Relaxed structures: Fm-3m Au(100) on P63mc CdSe(10-10)

15 cells of Au(100) on 4 of CdSe(10-10), with [011] along [1-210]; the film is strained by −0.8% and −3.0% in the plane and +2.9% along its normal. The learned potential PET-MAD placed the film on the substrate, for up to three pairs of terminations. DFT then relaxed up to 6 Å on each side of the interface, with the rest of the substrate held and the rest of the film rigid, and the same atoms of each slab alone.

The interface (Au90Cd48Se48), relaxed in r2SCAN+rVV10:
186
Lattice="8.6569 0 0 0 14.0974 0 0 0 48" pbc="T T F"
Se 2.163 4.154 7.435
Se 6.492 4.154 7.435
Se 2.163 11.203 7.435
Se 6.492 11.203 7.435
Cd 2.167 6.536 8.272
Cd 6.496 6.536 8.272
Cd 2.167 13.584 8.272
Cd 6.496 13.584 8.272
Cd 0 3.524 8.783
Cd 4.329 3.524 8.783
Cd 0 10.572 8.783
Cd 4.329 10.572 8.783
Se 0.001 0.805 8.903
Se 4.329 0.805 8.903
Se 0.001 7.853 8.903
Se 4.329 7.853 8.903
Se -0.001 4.354 11.337
Se 4.328 4.354 11.337
Se -0.001 11.402 11.337
Se 4.328 11.402 11.337
Cd 0.001 7.003 11.422
Cd 4.329 7.003 11.422
Cd 0.001 14.052 11.422
Cd 4.329 14.052 11.422
Se 2.164 0.87 12.615
Se 6.493 0.87 12.615
Cd 2.164 3.523 12.615
Cd 6.493 3.523 12.615
Se 2.164 7.919 12.615
Se 6.493 7.919 12.615
Cd 2.164 10.571 12.615
Cd 6.493 10.571 12.615
Se 2.164 4.394 15.114
Se 6.493 4.394 15.114
Cd 2.164 7.047 15.114
Cd 6.493 7.047 15.114
Se 2.164 11.443 15.114
Se 6.493 11.443 15.114
Cd 2.164 14.096 15.114
Cd 6.493 14.096 15.114
Se 0 0.87 16.363
Se 4.329 0.87 16.363
Cd 0 3.523 16.363
Cd 4.329 3.523 16.363
Se 0 7.919 16.363
Se 4.329 7.919 16.363
Cd 0 10.571 16.363
Cd 4.329 10.571 16.363
Se 0 4.394 18.862
Se 4.329 4.394 18.862
Cd 0 7.047 18.862
Cd 4.329 7.047 18.862
Se 0 11.443 18.862
Se 4.329 11.443 18.862
Cd 0 14.096 18.862
Cd 4.329 14.096 18.862
Se 2.164 0.87 20.112
Se 6.493 0.87 20.112
Cd 2.164 3.523 20.112
Cd 6.493 3.523 20.112
Se 2.164 7.919 20.112
Se 6.493 7.919 20.112
Cd 2.164 10.571 20.112
Cd 6.493 10.571 20.112
Se 2.164 4.394 22.611
Se 6.493 4.394 22.611
Cd 2.164 7.047 22.611
Cd 6.493 7.047 22.611
Se 2.164 11.443 22.611
Se 6.493 11.443 22.611
Cd 2.164 14.096 22.611
Cd 6.493 14.096 22.611
Cd 4.336 3.49 23.823
Cd 8.65 3.489 23.823
Cd 4.334 10.56 23.843
Cd 8.651 10.562 23.844
Se 4.337 0.845 23.866
Se 8.648 0.845 23.867
Se 4.331 7.916 23.86
Se 8.655 7.918 23.858
Se 4.352 4.443 26.289
Se 8.621 4.443 26.288
Cd 4.333 7.085 26.379
Cd 8.649 7.086 26.375
Se 4.411 11.374 26.373
Se 8.568 11.373 26.374
Cd 4.404 14.005 26.362
Cd 8.573 14.004 26.362
Se 2.16 0.864 27.367
Cd 2.157 3.507 27.373
Se 6.489 0.995 27.622
Se 2.161 7.964 27.595
Cd 2.162 10.791 27.639
Cd 6.487 3.701 27.667
Se 6.492 7.842 27.74
Cd 6.488 10.712 27.957
Au 5.001 1.026 29.93
Au 7.972 1.026 29.93
Au 2.158 1.06 29.921
Au 2.155 6.639 29.865
Au 5.026 6.698 29.926
Au 7.94 6.698 29.922
Au 2.157 3.881 30.044
Au 5.01 3.886 29.996
Au 7.96 3.886 29.996
Au 2.157 12.344 29.963
Au 5.037 12.317 29.956
Au 7.934 12.318 29.956
Au 2.155 9.533 30.084
Au 4.998 9.54 30.081
Au 7.97 9.541 30.083
Au 6.485 2.462 32.047
Au 0.711 5.331 32.041
Au 3.6 5.329 32.043
Au 0.709 13.763 32.041
Au 3.605 13.762 32.041
Au 0.706 2.449 32.06
Au 3.607 2.448 32.06
Au 6.485 5.295 32.063
Au 0.712 8.096 32.085
Au 3.598 8.095 32.085
Au 6.484 8.092 32.08
Au 0.724 10.949 32.123
Au 3.587 10.948 32.123
Au 6.484 10.943 32.117
Au 6.485 13.757 32.052
Au 2.155 3.889 34.135
Au 5.034 3.886 34.149
Au 7.934 3.886 34.148
Au 2.156 1.074 34.169
Au 5.051 1.071 34.171
Au 7.917 1.072 34.171
Au 2.155 6.702 34.178
Au 5.047 6.699 34.177
Au 7.92 6.699 34.177
Au 2.155 9.516 34.188
Au 5.044 9.522 34.183
Au 7.923 9.522 34.183
Au 2.156 12.371 34.172
Au 5.039 12.357 34.17
Au 7.929 12.357 34.17
Au 0.712 2.478 36.259
Au 3.597 2.478 36.259
Au 6.483 2.478 36.259
Au 0.712 5.298 36.259
Au 3.597 5.298 36.259
Au 6.483 5.298 36.259
Au 0.712 8.117 36.259
Au 3.597 8.117 36.259
Au 6.483 8.117 36.259
Au 0.712 10.937 36.259
Au 3.597 10.937 36.259
Au 6.483 10.937 36.259
Au 0.712 13.756 36.259
Au 3.597 13.756 36.259
Au 6.483 13.756 36.259
Au 2.148 1.061 38.39
Au 5.034 1.061 38.39
Au 7.92 1.061 38.39
Au 2.148 3.881 38.39
Au 5.034 3.881 38.39
Au 7.92 3.881 38.39
Au 2.148 6.7 38.39
Au 5.034 6.7 38.39
Au 7.92 6.7 38.39
Au 2.148 9.52 38.39
Au 5.034 9.52 38.39
Au 7.92 9.52 38.39
Au 2.148 12.339 38.39
Au 5.034 12.339 38.39
Au 7.92 12.339 38.39
Au 0.707 2.473 40.506
Au 3.593 2.473 40.506
Au 6.479 2.473 40.506
Au 0.707 5.292 40.506
Au 3.593 5.292 40.506
Au 6.479 5.292 40.506
Au 0.707 8.111 40.506
Au 3.593 8.111 40.506
Au 6.479 8.111 40.506
Au 0.707 10.931 40.506
Au 3.593 10.931 40.506
Au 6.479 10.931 40.506
Au 0.707 13.751 40.506
Au 3.593 13.751 40.506
Au 6.479 13.751 40.506

The strained slab of Fm-3m Au(100) alone (Au90), relaxed in r2SCAN+rVV10:
90
Lattice="8.6569 0 0 0 14.0974 0 0 0 24" pbc="T T F"
Au 2.157 1.072 6.832
Au 5.043 1.072 6.832
Au 7.928 1.072 6.832
Au 2.158 3.892 6.832
Au 5.043 3.891 6.832
Au 7.928 3.892 6.832
Au 2.158 6.711 6.832
Au 5.044 6.711 6.832
Au 7.929 6.711 6.832
Au 2.157 9.531 6.832
Au 5.043 9.53 6.832
Au 7.928 9.531 6.832
Au 2.157 12.35 6.832
Au 5.043 12.35 6.832
Au 7.928 12.35 6.832
Au 0.713 2.483 8.89
Au 3.599 2.482 8.89
Au 6.484 2.482 8.89
Au 0.714 5.302 8.89
Au 3.599 5.302 8.89
Au 6.485 5.302 8.89
Au 0.713 8.122 8.89
Au 3.599 8.121 8.89
Au 6.484 8.121 8.89
Au 0.713 10.941 8.89
Au 3.599 10.941 8.89
Au 6.484 10.941 8.89
Au 0.713 13.761 8.89
Au 3.598 13.76 8.89
Au 6.484 13.76 8.89
Au 2.154 1.075 10.982
Au 5.04 1.074 10.982
Au 7.925 1.075 10.982
Au 2.154 3.894 10.982
Au 5.04 3.894 10.982
Au 7.926 3.894 10.982
Au 2.154 6.713 10.982
Au 5.04 6.713 10.982
Au 7.926 6.714 10.982
Au 2.154 9.533 10.982
Au 5.039 9.533 10.982
Au 7.925 9.533 10.982
Au 2.154 12.352 10.982
Au 5.04 12.352 10.982
Au 7.925 12.352 10.982
Au 0.709 2.484 13.057
Au 3.595 2.484 13.057
Au 6.481 2.484 13.057
Au 0.709 5.304 13.057
Au 3.595 5.304 13.057
Au 6.481 5.304 13.057
Au 0.709 8.123 13.057
Au 3.595 8.123 13.057
Au 6.481 8.123 13.057
Au 0.709 10.943 13.057
Au 3.595 10.943 13.057
Au 6.481 10.943 13.057
Au 0.709 13.762 13.057
Au 3.595 13.762 13.057
Au 6.481 13.762 13.057
Au 2.146 1.067 15.188
Au 5.032 1.067 15.188
Au 7.918 1.067 15.188
Au 2.146 3.887 15.188
Au 5.032 3.887 15.188
Au 7.918 3.887 15.188
Au 2.146 6.706 15.188
Au 5.032 6.706 15.188
Au 7.918 6.706 15.188
Au 2.146 9.526 15.188
Au 5.032 9.526 15.188
Au 7.918 9.526 15.188
Au 2.146 12.345 15.188
Au 5.032 12.345 15.188
Au 7.918 12.345 15.188
Au 0.705 2.478 17.304
Au 3.591 2.478 17.304
Au 6.476 2.478 17.304
Au 0.705 5.298 17.304
Au 3.591 5.298 17.304
Au 6.476 5.298 17.304
Au 0.705 8.117 17.304
Au 3.591 8.117 17.304
Au 6.476 8.117 17.304
Au 0.705 10.937 17.304
Au 3.591 10.937 17.304
Au 6.476 10.937 17.304
Au 0.705 13.756 17.304
Au 3.591 13.756 17.304
Au 6.476 13.756 17.304
